Relaxed structures from a DFT study of Si(OH)(OtBu)3 adsorbed on bare Cu(111)

They can include metastable forms and reference structures, such as a clean host or a free molecule. Learned potentials proposed many of the starting structures, and made any amorphous part.

A slab (C12Cu108H28O4Si), relaxed in r2SCAN+rVV10 with the first 54 atoms held:
153
Lattice="13.0813 0 0 -6.5407 11.3288 0 0 0 30" pbc="T T F"
Cu 2.907 0 5
Cu 7.267 0 5
Cu 11.628 0 5
Cu 0.727 1.259 5
Cu 5.087 1.259 5
Cu 9.448 1.259 5
Cu -1.454 2.518 5
Cu 2.907 2.518 5
Cu 7.267 2.518 5
Cu 0.727 3.776 5
Cu 5.087 3.776 5
Cu 9.448 3.776 5
Cu -1.454 5.035 5
Cu 2.907 5.035 5
Cu 7.267 5.035 5
Cu -3.634 6.294 5
Cu 0.727 6.294 5
Cu 5.087 6.294 5
Cu -1.454 7.553 5
Cu 2.907 7.553 5
Cu 7.267 7.553 5
Cu -3.634 8.811 5
Cu 0.727 8.811 5
Cu 5.087 8.811 5
Cu -5.814 10.07 5
Cu -1.454 10.07 5
Cu 2.907 10.07 5
Cu 1.454 0 7.056
Cu 5.814 0 7.056
Cu 10.174 0 7.056
Cu -0.727 1.259 7.056
Cu 3.634 1.259 7.056
Cu 7.994 1.259 7.056
Cu 1.454 2.518 7.056
Cu 5.814 2.518 7.056
Cu 10.174 2.518 7.056
Cu -0.727 3.776 7.056
Cu 3.634 3.776 7.056
Cu 7.994 3.776 7.056
Cu -2.907 5.035 7.056
Cu 1.454 5.035 7.056
Cu 5.814 5.035 7.056
Cu -0.727 6.294 7.056
Cu 3.634 6.294 7.056
Cu 7.994 6.294 7.056
Cu -2.907 7.553 7.056
Cu 1.454 7.553 7.056
Cu 5.814 7.553 7.056
Cu -5.087 8.811 7.056
Cu -0.727 8.811 7.056
Cu 3.634 8.811 7.056
Cu -2.907 10.07 7.056
Cu 1.454 10.07 7.056
Cu 5.814 10.07 7.056
Cu 2.174 1.245 9.1
Cu 6.53 1.236 9.086
Cu 10.893 1.243 9.096
Cu -0.004 2.504 9.094
Cu 4.354 2.502 9.1
Cu 8.72 2.512 9.112
Cu 2.178 3.763 9.098
Cu 6.531 3.764 9.09
Cu 10.885 3.764 9.126
Cu -0.007 5.02 9.101
Cu 4.357 5.023 9.098
Cu 8.719 5.013 9.118
Cu -2.185 6.279 9.106
Cu 2.177 6.28 9.096
Cu 6.533 6.286 9.094
Cu -0.007 7.54 9.098
Cu 4.354 7.541 9.099
Cu 8.711 7.543 9.096
Cu -2.19 8.8 9.1
Cu 2.173 8.798 9.099
Cu 6.531 8.803 9.101
Cu -4.37 10.059 9.1
Cu -0.01 10.054 9.1
Cu 4.351 10.057 9.1
Cu -2.189 11.315 9.1
Cu 2.167 11.31 9.092
Cu 6.533 11.316 9.1
Cu 0.723 1.234 11.144
Cu 5.071 1.234 11.143
Cu 9.435 1.211 11.113
Cu 2.899 2.496 11.141
Cu 7.225 2.48 11.096
Cu 11.639 2.478 11.121
Cu 0.725 3.75 11.129
Cu 5.071 3.755 11.14
Cu 2.902 5.015 11.134
Cu 7.231 5.023 11.116
Cu 0.729 6.281 11.124
Cu 5.07 6.278 11.141
Cu 9.435 6.302 11.126
Cu -1.46 7.544 11.136
Cu 2.899 7.535 11.14
Cu 7.252 7.538 11.138
Cu -3.647 8.801 11.142
Cu 0.72 8.797 11.139
Cu 5.075 8.793 11.143
Cu 2.895 10.045 11.145
Cu -1.464 10.053 11.141
Cu 7.255 10.051 11.143
Cu -3.645 11.309 11.141
Cu 0.714 11.308 11.144
Cu 5.077 11.302 11.143
Cu 9.442 3.766 11.194
Cu -1.446 5.028 11.15
O 9.311 3.584 13.284
H 8.556 2.996 13.418
H 0.73 5.282 13.495
H -0.918 7.165 13.539
H 6.804 4.824 13.797
H 7.351 7.267 13.911
H 11.277 1.836 14.043
H 8.887 1.108 14.247
O -1.698 4.736 14.256
C 0.613 5.162 14.578
C -1.056 7.034 14.619
Si 9.881 4.307 14.67
H 0.791 4.111 14.819
C 6.768 4.789 14.891
H -2.08 7.314 14.87
C -0.781 5.588 15.002
O 9.053 5.636 15.049
C 7.306 7.227 15.003
C 11.411 1.588 15.1
H 1.37 5.775 15.071
H -0.363 7.706 15.129
H 11.698 0.536 15.155
H 7.038 3.784 15.231
H 5.735 4.975 15.19
C 8.991 0.975 15.328
H 6.289 7.477 15.313
H 7.992 7.976 15.402
H -0.851 2.191 15.494
C 7.69 5.84 15.493
H 2.645 11.243 15.493
H 8.048 1.232 15.815
C 10.13 1.816 15.894
O 9.736 3.216 15.861
C -0.969 5.38 16.502
H -0.804 4.336 16.772
H -1.974 5.669 16.818
C 7.688 5.764 17.014
H -0.252 5.995 17.048
H 8.02 4.778 17.343
C 10.343 1.501 17.367
H 6.685 5.947 17.404
H 8.363 6.516 17.426
H 10.633 0.457 17.497
H 11.129 2.136 17.779
H 9.424 1.682 17.927

A slab (C12Cu108H28O4Si), relaxed in r2SCAN+rVV10 with the first 54 atoms held:
153
Lattice="13.0813 0 0 -6.5407 11.3288 0 0 0 30" pbc="T T F"
Cu 2.907 0 5
Cu 7.267 0 5
Cu 11.628 0 5
Cu 0.727 1.259 5
Cu 5.087 1.259 5
Cu 9.448 1.259 5
Cu -1.454 2.518 5
Cu 2.907 2.518 5
Cu 7.267 2.518 5
Cu 0.727 3.776 5
Cu 5.087 3.776 5
Cu 9.448 3.776 5
Cu -1.454 5.035 5
Cu 2.907 5.035 5
Cu 7.267 5.035 5
Cu -3.634 6.294 5
Cu 0.727 6.294 5
Cu 5.087 6.294 5
Cu -1.454 7.553 5
Cu 2.907 7.553 5
Cu 7.267 7.553 5
Cu -3.634 8.811 5
Cu 0.727 8.811 5
Cu 5.087 8.811 5
Cu -5.814 10.07 5
Cu -1.454 10.07 5
Cu 2.907 10.07 5
Cu 1.454 0 7.056
Cu 5.814 0 7.056
Cu 10.174 0 7.056
Cu -0.727 1.259 7.056
Cu 3.634 1.259 7.056
Cu 7.994 1.259 7.056
Cu 1.454 2.518 7.056
Cu 5.814 2.518 7.056
Cu 10.174 2.518 7.056
Cu -0.727 3.776 7.056
Cu 3.634 3.776 7.056
Cu 7.994 3.776 7.056
Cu -2.907 5.035 7.056
Cu 1.454 5.035 7.056
Cu 5.814 5.035 7.056
Cu -0.727 6.294 7.056
Cu 3.634 6.294 7.056
Cu 7.994 6.294 7.056
Cu -2.907 7.553 7.056
Cu 1.454 7.553 7.056
Cu 5.814 7.553 7.056
Cu -5.087 8.811 7.056
Cu -0.727 8.811 7.056
Cu 3.634 8.811 7.056
Cu -2.907 10.07 7.056
Cu 1.454 10.07 7.056
Cu 5.814 10.07 7.056
Cu 2.176 1.247 9.099
Cu 6.534 1.244 9.1
Cu 10.891 1.246 9.101
Cu -0.01 2.503 9.105
Cu 4.356 2.505 9.1
Cu 8.711 2.5 9.094
Cu 2.177 3.764 9.095
Cu 6.534 3.762 9.101
Cu 10.899 3.77 9.126
Cu -0.017 5.022 9.117
Cu 4.358 5.022 9.1
Cu 8.711 5.022 9.096
Cu -2.183 6.272 9.111
Cu 2.178 6.278 9.094
Cu 6.534 6.282 9.101
Cu -0.005 7.541 9.09
Cu 4.354 7.537 9.099
Cu 8.711 7.546 9.093
Cu -2.193 8.807 9.086
Cu 2.172 8.795 9.098
Cu 6.532 8.797 9.098
Cu -4.369 10.06 9.1
Cu -0.009 10.056 9.1
Cu 4.35 10.053 9.096
Cu -2.186 11.317 9.1
Cu 2.171 11.311 9.098
Cu 6.533 11.315 9.098
Cu 0.724 1.23 11.131
Cu 5.078 1.238 11.14
Cu 9.426 1.234 11.132
Cu 2.906 2.496 11.139
Cu 7.249 2.493 11.143
Cu 11.618 2.477 11.149
Cu 0.742 3.746 11.123
Cu 9.409 3.746 11.121
Cu 5.078 3.757 11.143
Cu 2.902 5.017 11.139
Cu 7.249 5.016 11.143
Cu 0.736 6.292 11.116
Cu 5.077 6.274 11.143
Cu 9.413 6.289 11.113
Cu 2.903 7.535 11.142
Cu 7.251 7.535 11.145
Cu -1.464 7.569 11.096
Cu -3.645 8.793 11.143
Cu 0.718 8.797 11.142
Cu 5.075 8.787 11.139
Cu 2.892 10.045 11.137
Cu 7.258 10.044 11.136
Cu -1.465 10.057 11.145
Cu -3.641 11.306 11.138
Cu 0.714 11.307 11.143
Cu 5.073 11.294 11.123
Cu -1.46 5.007 11.193
O -1.543 5.212 13.287
H -1.689 6.159 13.413
H 11.071 0.418 13.513
H 0.401 1.058 13.503
H 0.664 6.939 13.799
H 2.632 5.4 13.942
H 9.122 4.165 14.035
H -3.603 6.64 14.232
O -1.4 2.845 14.256
C 11.028 0.59 14.594
C 0.369 1.241 14.584
Si -1.141 4.385 14.675
H 10.014 0.913 14.84
H 1.085 2.03 14.82
C 0.636 6.992 14.892
C 12.044 1.644 14.996
C 2.603 5.456 15.034
H 0.669 0.319 15.086
C 8.83 4.156 15.09
H 7.756 4.346 15.134
O 0.413 4.564 15.062
H 4.691 10.971 15.096
H -0.39 7.185 15.221
H 1.247 7.846 15.193
C -3.777 6.607 15.312
H 2.974 4.511 15.436
H 3.266 6.261 15.355
H 9.023 3.16 15.492
C 1.18 5.71 15.508
H 8.259 6.883 15.467
H -3.147 7.353 15.8
O -2.07 4.982 15.861
C 9.576 5.221 15.885
C 11.977 1.905 16.498
H 10.976 2.225 16.792
H -0.388 2.674 16.796
H 12.22 0.989 17.037
C 1.096 5.755 17.028
H 0.06 5.881 17.345
C 9.191 5.166 17.355
H 1.688 6.585 17.418
H 1.482 4.826 17.452
H 8.122 5.349 17.478
H 9.427 4.185 17.77
H -3.338 5.921 17.917

A slab (C12Cu108H28O4Si), relaxed in r2SCAN+rVV10 with the first 54 atoms held:
153
Lattice="13.0813 0 0 -6.5407 11.3288 0 0 0 30" pbc="T T F"
Cu 2.907 0 5
Cu 7.267 0 5
Cu 11.628 0 5
Cu 0.727 1.259 5
Cu 5.087 1.259 5
Cu 9.448 1.259 5
Cu -1.454 2.518 5
Cu 2.907 2.518 5
Cu 7.267 2.518 5
Cu 0.727 3.776 5
Cu 5.087 3.776 5
Cu 9.448 3.776 5
Cu -1.454 5.035 5
Cu 2.907 5.035 5
Cu 7.267 5.035 5
Cu -3.634 6.294 5
Cu 0.727 6.294 5
Cu 5.087 6.294 5
Cu -1.454 7.553 5
Cu 2.907 7.553 5
Cu 7.267 7.553 5
Cu -3.634 8.811 5
Cu 0.727 8.811 5
Cu 5.087 8.811 5
Cu -5.814 10.07 5
Cu -1.454 10.07 5
Cu 2.907 10.07 5
Cu 1.454 0 7.056
Cu 5.814 0 7.056
Cu 10.174 0 7.056
Cu -0.727 1.259 7.056
Cu 3.634 1.259 7.056
Cu 7.994 1.259 7.056
Cu 1.454 2.518 7.056
Cu 5.814 2.518 7.056
Cu 10.174 2.518 7.056
Cu -0.727 3.776 7.056
Cu 3.634 3.776 7.056
Cu 7.994 3.776 7.056
Cu -2.907 5.035 7.056
Cu 1.454 5.035 7.056
Cu 5.814 5.035 7.056
Cu -0.727 6.294 7.056
Cu 3.634 6.294 7.056
Cu 7.994 6.294 7.056
Cu -2.907 7.553 7.056
Cu 1.454 7.553 7.056
Cu 5.814 7.553 7.056
Cu -5.087 8.811 7.056
Cu -0.727 8.811 7.056
Cu 3.634 8.811 7.056
Cu -2.907 10.07 7.056
Cu 1.454 10.07 7.056
Cu 5.814 10.07 7.056
Cu 2.174 1.246 9.101
Cu 6.532 1.242 9.098
Cu 10.892 1.242 9.094
Cu -0.006 2.502 9.097
Cu 4.354 2.504 9.1
Cu 8.715 2.502 9.102
Cu 2.177 3.765 9.095
Cu 6.533 3.763 9.099
Cu 10.897 3.772 9.128
Cu -0.018 5.022 9.114
Cu 4.357 5.023 9.098
Cu 8.714 5.019 9.105
Cu -2.184 6.273 9.115
Cu 2.181 6.279 9.088
Cu 6.533 6.284 9.099
Cu -0.006 7.542 9.088
Cu 4.353 7.54 9.101
Cu 8.713 7.544 9.095
Cu -2.194 8.804 9.09
Cu 2.171 8.795 9.1
Cu 6.533 8.8 9.101
Cu -4.371 10.061 9.1
Cu -0.01 10.053 9.099
Cu 4.351 10.055 9.099
Cu -2.189 11.315 9.099
Cu 2.17 11.31 9.098
Cu 6.533 11.315 9.1
Cu 0.72 1.233 11.142
Cu 5.073 1.237 11.139
Cu 9.436 1.227 11.127
Cu 2.902 2.495 11.142
Cu 7.245 2.492 11.13
Cu 11.624 2.471 11.124
Cu 0.735 3.744 11.12
Cu 9.417 3.746 11.149
Cu 5.072 3.757 11.139
Cu 2.9 5.017 11.136
Cu 7.246 5.019 11.136
Cu 0.742 6.296 11.102
Cu 5.075 6.274 11.142
Cu 9.413 6.29 11.12
Cu 2.902 7.535 11.145
Cu 7.25 7.538 11.144
Cu -1.458 7.569 11.103
Cu -3.646 8.798 11.138
Cu 0.717 8.794 11.149
Cu 5.076 8.79 11.141
Cu 2.895 10.044 11.138
Cu 7.257 10.05 11.143
Cu -1.466 10.058 11.146
Cu -3.645 11.308 11.143
Cu 0.712 11.304 11.136
Cu 5.079 11.297 11.137
Cu -1.468 5.008 11.196
O -1.432 5.281 13.284
H -0.827 6.024 13.409
H 9.606 1.204 13.537
H 7.601 2.692 13.504
H 1.264 4.627 13.801
H 1.258 2.127 13.961
H -3.775 6.55 14.025
H -1.612 7.809 14.197
O 9.862 3.734 14.268
C 9.709 1.353 14.619
C 7.689 2.837 14.587
Si -1.847 4.479 14.682
H 7.297 3.827 14.826
H 10.769 1.288 14.87
C 1.295 4.69 14.893
C 9.142 2.708 15.01
H 9.168 0.549 15.121
H 7.075 2.08 15.079
C 1.299 2.195 15.052
O -0.754 3.369 15.09
C 9.125 6.785 15.078
H -4.473 7.746 15.114
H 2.344 4.737 15.189
H 0.815 5.618 15.218
C -1.74 7.937 15.276
H 2.347 2.178 15.358
H -2.173 8.928 15.422
H 0.793 1.323 15.47
C 0.625 3.475 15.523
H 8.464 6.021 15.49
H -0.762 7.912 15.76
O -1.953 5.596 15.852
C -2.656 6.869 15.866
C 9.283 2.944 16.511
H 10.327 2.869 16.824
H 8.905 3.93 16.785
C 0.621 3.58 17.042
H 8.711 2.191 17.054
C -2.93 7.154 17.335
H 1.642 3.626 17.424
H 0.085 4.477 17.356
H -3.451 8.106 17.448
H 0.127 2.708 17.475
H -3.549 6.364 17.762
H -1.993 7.198 17.892

A slab (C12Cu108H28O4Si), relaxed in r2SCAN+rVV10 with the first 54 atoms held:
153
Lattice="13.0813 0 0 -6.5407 11.3288 0 0 0 30" pbc="T T F"
Cu 2.907 0 5
Cu 7.267 0 5
Cu 11.628 0 5
Cu 0.727 1.259 5
Cu 5.087 1.259 5
Cu 9.448 1.259 5
Cu -1.454 2.518 5
Cu 2.907 2.518 5
Cu 7.267 2.518 5
Cu 0.727 3.776 5
Cu 5.087 3.776 5
Cu 9.448 3.776 5
Cu -1.454 5.035 5
Cu 2.907 5.035 5
Cu 7.267 5.035 5
Cu -3.634 6.294 5
Cu 0.727 6.294 5
Cu 5.087 6.294 5
Cu -1.454 7.553 5
Cu 2.907 7.553 5
Cu 7.267 7.553 5
Cu -3.634 8.811 5
Cu 0.727 8.811 5
Cu 5.087 8.811 5
Cu -5.814 10.07 5
Cu -1.454 10.07 5
Cu 2.907 10.07 5
Cu 1.454 0 7.056
Cu 5.814 0 7.056
Cu 10.174 0 7.056
Cu -0.727 1.259 7.056
Cu 3.634 1.259 7.056
Cu 7.994 1.259 7.056
Cu 1.454 2.518 7.056
Cu 5.814 2.518 7.056
Cu 10.174 2.518 7.056
Cu -0.727 3.776 7.056
Cu 3.634 3.776 7.056
Cu 7.994 3.776 7.056
Cu -2.907 5.035 7.056
Cu 1.454 5.035 7.056
Cu 5.814 5.035 7.056
Cu -0.727 6.294 7.056
Cu 3.634 6.294 7.056
Cu 7.994 6.294 7.056
Cu -2.907 7.553 7.056
Cu 1.454 7.553 7.056
Cu 5.814 7.553 7.056
Cu -5.087 8.811 7.056
Cu -0.727 8.811 7.056
Cu 3.634 8.811 7.056
Cu -2.907 10.07 7.056
Cu 1.454 10.07 7.056
Cu 5.814 10.07 7.056
Cu 2.173 1.246 9.099
Cu 6.532 1.246 9.1
Cu 10.887 1.239 9.087
Cu -0.007 2.502 9.091
Cu 4.354 2.505 9.1
Cu 8.711 2.498 9.089
Cu 2.176 3.763 9.093
Cu 6.534 3.761 9.099
Cu 10.899 3.773 9.114
Cu -0.018 5.024 9.127
Cu 4.358 5.022 9.098
Cu 8.712 5.022 9.095
Cu -2.182 6.271 9.123
Cu 2.172 6.279 9.103
Cu 6.535 6.281 9.098
Cu -0.005 7.539 9.104
Cu 4.356 7.539 9.098
Cu 8.713 7.543 9.095
Cu -2.19 8.802 9.095
Cu 2.174 8.799 9.098
Cu 6.534 8.8 9.097
Cu -4.371 10.061 9.098
Cu -0.011 10.06 9.097
Cu 4.352 10.055 9.098
Cu -2.19 11.319 9.099
Cu 2.17 11.315 9.099
Cu 6.53 11.315 9.098
Cu 0.717 1.231 11.135
Cu 5.076 1.24 11.141
Cu 9.435 1.239 11.145
Cu 2.903 2.492 11.139
Cu 7.252 2.495 11.143
Cu 11.615 2.466 11.1
Cu 0.735 3.738 11.115
Cu 9.413 3.741 11.11
Cu 5.078 3.756 11.142
Cu 2.904 5.011 11.131
Cu 7.25 5.013 11.137
Cu 5.078 6.273 11.139
Cu 9.416 6.282 11.12
Cu 2.905 7.539 11.13
Cu 7.247 7.538 11.135
Cu -1.467 7.559 11.124
Cu -3.649 8.8 11.134
Cu 0.717 8.807 11.129
Cu 5.078 8.794 11.138
Cu -1.469 10.061 11.139
Cu 2.898 10.058 11.136
Cu 7.255 10.051 11.142
Cu -3.647 11.31 11.143
Cu 0.716 11.315 11.14
Cu 5.074 11.302 11.141
Cu -1.461 5.025 11.215
Cu 0.73 6.289 11.152
O -1.511 4.759 13.346
H -1.931 3.893 13.435
H 2.4 7.621 13.423
H 9.143 6.227 13.609
H 0.251 8.882 13.646
H 1.227 3.723 13.751
H -0.752 2.178 13.86
O 0.3 6.328 14.286
H -3.895 7.821 14.379
C 8.893 6.779 14.522
C 2.402 7.412 14.5
H 2.131 2.479 14.612
C 1.509 3.366 14.748
H 2.893 6.45 14.656
H 7.809 6.732 14.652
C 0.256 8.694 14.725
Si -0.938 5.409 14.769
H 0.008 0.988 14.895
C -0.541 1.932 14.906
H 9.408 4.148 14.953
C 0.976 7.387 15.023
H 2.983 8.195 14.991
H -0.778 8.65 15.07
H 2.106 4.143 15.228
H 0.761 9.532 15.211
H 11.598 1.78 15.436
O -2.043 6.334 15.492
C 0.282 3.024 15.581
C -3.463 6.173 15.715
O -0.559 4.19 15.766
C 9.257 4.702 15.883
H 8.202 4.606 16.146
C 0.968 7.084 16.518
H 9.859 4.245 16.669
H 1.451 6.126 16.72
H 1.315 1.706 16.947
H -0.051 7.053 16.908
H -3.452 7.987 16.876
C 0.685 2.596 16.985
C -3.766 6.948 16.989
H 1.514 7.864 17.051
H 8.246 6.928 17.204
H 1.238 3.397 17.477
H -0.203 2.373 17.578
H -3.229 6.513 17.833

A slab (C12Cu108H28O4Si), relaxed in r2SCAN+rVV10 with the first 54 atoms held:
153
Lattice="13.0813 0 0 -6.5407 11.3288 0 0 0 30" pbc="T T F"
Cu 2.907 0 5
Cu 7.267 0 5
Cu 11.628 0 5
Cu 0.727 1.259 5
Cu 5.087 1.259 5
Cu 9.448 1.259 5
Cu -1.454 2.518 5
Cu 2.907 2.518 5
Cu 7.267 2.518 5
Cu 0.727 3.776 5
Cu 5.087 3.776 5
Cu 9.448 3.776 5
Cu -1.454 5.035 5
Cu 2.907 5.035 5
Cu 7.267 5.035 5
Cu -3.634 6.294 5
Cu 0.727 6.294 5
Cu 5.087 6.294 5
Cu -1.454 7.553 5
Cu 2.907 7.553 5
Cu 7.267 7.553 5
Cu -3.634 8.811 5
Cu 0.727 8.811 5
Cu 5.087 8.811 5
Cu -5.814 10.07 5
Cu -1.454 10.07 5
Cu 2.907 10.07 5
Cu 1.454 0 7.056
Cu 5.814 0 7.056
Cu 10.174 0 7.056
Cu -0.727 1.259 7.056
Cu 3.634 1.259 7.056
Cu 7.994 1.259 7.056
Cu 1.454 2.518 7.056
Cu 5.814 2.518 7.056
Cu 10.174 2.518 7.056
Cu -0.727 3.776 7.056
Cu 3.634 3.776 7.056
Cu 7.994 3.776 7.056
Cu -2.907 5.035 7.056
Cu 1.454 5.035 7.056
Cu 5.814 5.035 7.056
Cu -0.727 6.294 7.056
Cu 3.634 6.294 7.056
Cu 7.994 6.294 7.056
Cu -2.907 7.553 7.056
Cu 1.454 7.553 7.056
Cu 5.814 7.553 7.056
Cu -5.087 8.811 7.056
Cu -0.727 8.811 7.056
Cu 3.634 8.811 7.056
Cu -2.907 10.07 7.056
Cu 1.454 10.07 7.056
Cu 5.814 10.07 7.056
Cu 2.174 1.246 9.102
Cu 6.533 1.246 9.101
Cu 10.894 1.248 9.101
Cu -0.006 2.506 9.099
Cu 4.352 2.506 9.098
Cu 8.713 2.506 9.102
Cu 2.172 3.762 9.099
Cu 6.53 3.766 9.097
Cu 10.893 3.765 9.098
Cu -0.009 5.021 9.099
Cu 4.35 5.02 9.098
Cu 8.712 5.024 9.098
Cu -2.188 6.28 9.101
Cu 2.171 6.279 9.101
Cu 6.533 6.281 9.098
Cu -0.009 7.536 9.098
Cu 4.351 7.539 9.102
Cu 8.716 7.539 9.098
Cu -2.187 8.796 9.098
Cu 2.172 8.796 9.1
Cu 6.533 8.797 9.099
Cu -4.365 10.057 9.098
Cu -0.008 10.056 9.1
Cu 4.354 10.057 9.099
Cu -2.185 11.316 9.097
Cu 2.172 11.318 9.104
Cu 6.535 11.317 9.101
Cu 0.716 1.244 11.136
Cu 5.071 1.241 11.136
Cu 9.438 1.243 11.14
Cu 2.897 2.5 11.14
Cu 7.25 2.505 11.129
Cu 11.618 2.505 11.134
Cu 0.717 3.76 11.141
Cu 5.074 3.757 11.143
Cu 9.437 3.764 11.135
Cu -1.464 5.016 11.142
Cu 2.895 5.013 11.139
Cu 7.256 5.015 11.139
Cu 0.713 6.271 11.14
Cu 5.076 6.267 11.129
Cu 9.437 6.274 11.142
Cu -1.465 7.531 11.14
Cu 2.892 7.529 11.14
Cu 7.262 7.529 11.131
Cu -3.644 8.789 11.14
Cu 0.712 8.785 11.133
Cu 5.078 8.793 11.134
Cu -1.47 10.047 11.135
Cu 2.897 10.046 11.132
Cu 7.262 10.047 11.128
Cu -3.641 11.309 11.134
Cu 0.711 11.307 11.136
Cu 5.074 11.309 11.135
H 9.581 1.091 13.524
H 1.001 10.88 13.485
H 0.253 1.043 13.598
H 5.519 7.203 13.665
H 5.301 8.961 13.799
H -5.698 10.728 13.916
H 2.984 6.838 13.995
H 2.815 8.605 14.032
H 8.507 2.382 14.112
H 6.502 0.829 14.155
C 0.77 0.41 14.329
C 7.184 0.016 14.414
C 9.157 1.56 14.422
C 5.464 8.039 14.37
H 1.78 0.801 14.471
C 2.994 7.719 14.645
H 6.428 8.118 14.878
H 9.988 1.966 15
H 0.095 10.583 14.973
C 8.372 0.525 15.217
O 5.207 11.258 15.293
H -0.621 2.459 15.449
H 2.176 7.631 15.363
C 4.334 7.81 15.366
H 4.635 5.677 15.513
O 2.645 10.693 15.457
C -0.011 0.4 15.636
C -0.149 1.811 16.19
C 4.591 6.545 16.173
Si 4.086 10.485 16.174
O 4.317 8.886 16.324
H 7.25 9.785 16.256
H 7.22 1.945 16.367
H 0.832 2.225 16.432
C 7.902 1.111 16.545
C -5.879 10.804 16.643
H 5.536 6.626 16.711
H -4.86 11.146 16.835
H 3.79 6.394 16.898
H 7.376 0.351 17.125
H 8.749 1.472 17.13
H -0.758 1.803 17.095
H 6.657 10.795 17.587
O 4.145 11.096 17.692
H 3.704 10.576 18.367

The free adsorbate (C12H28O4Si), relaxed in r2SCAN+rVV10:
45
C12H28O4Si
Si 0.08 0.068 -0.89
O 0.382 0.798 -2.324
H 1.18 1.325 -2.368
C 3.234 -2.208 -0.298
C 2.515 -0.916 0.063
C 2.417 -0.757 1.576
C 3.224 0.281 -0.563
O 1.187 -1.047 -0.473
H 4.252 -2.207 0.095
H 3.275 -2.327 -1.382
H 2.699 -3.062 0.121
H 3.412 -0.693 2.02
H 1.857 0.144 1.826
H 1.902 -1.617 2.008
H 2.707 1.21 -0.309
H 4.247 0.355 -0.19
H 3.266 0.171 -1.648
C -0.828 2.667 1.919
C -0.636 2.421 0.429
C -1.982 2.375 -0.285
C 0.258 3.496 -0.179
O 0.044 1.152 0.33
H -1.441 1.876 2.355
H 0.137 2.673 2.427
H -1.32 3.625 2.092
H -2.616 1.596 0.14
H -1.856 2.171 -1.35
H -2.492 3.334 -0.177
H -0.182 4.485 -0.039
H 0.383 3.331 -1.25
H 1.238 3.485 0.3
C -1.38 -3.063 -0.892
C -1.988 -1.736 -0.456
C -3.451 -1.651 -0.867
C -1.842 -1.54 1.05
O -1.325 -0.676 -1.17
H -1.467 -3.174 -1.974
H -0.325 -3.102 -0.623
H -1.899 -3.896 -0.413
H -3.541 -1.749 -1.949
H -4.03 -2.446 -0.393
H -3.872 -0.689 -0.572
H -2.25 -0.575 1.353
H -0.792 -1.579 1.347
H -2.379 -2.325 1.584
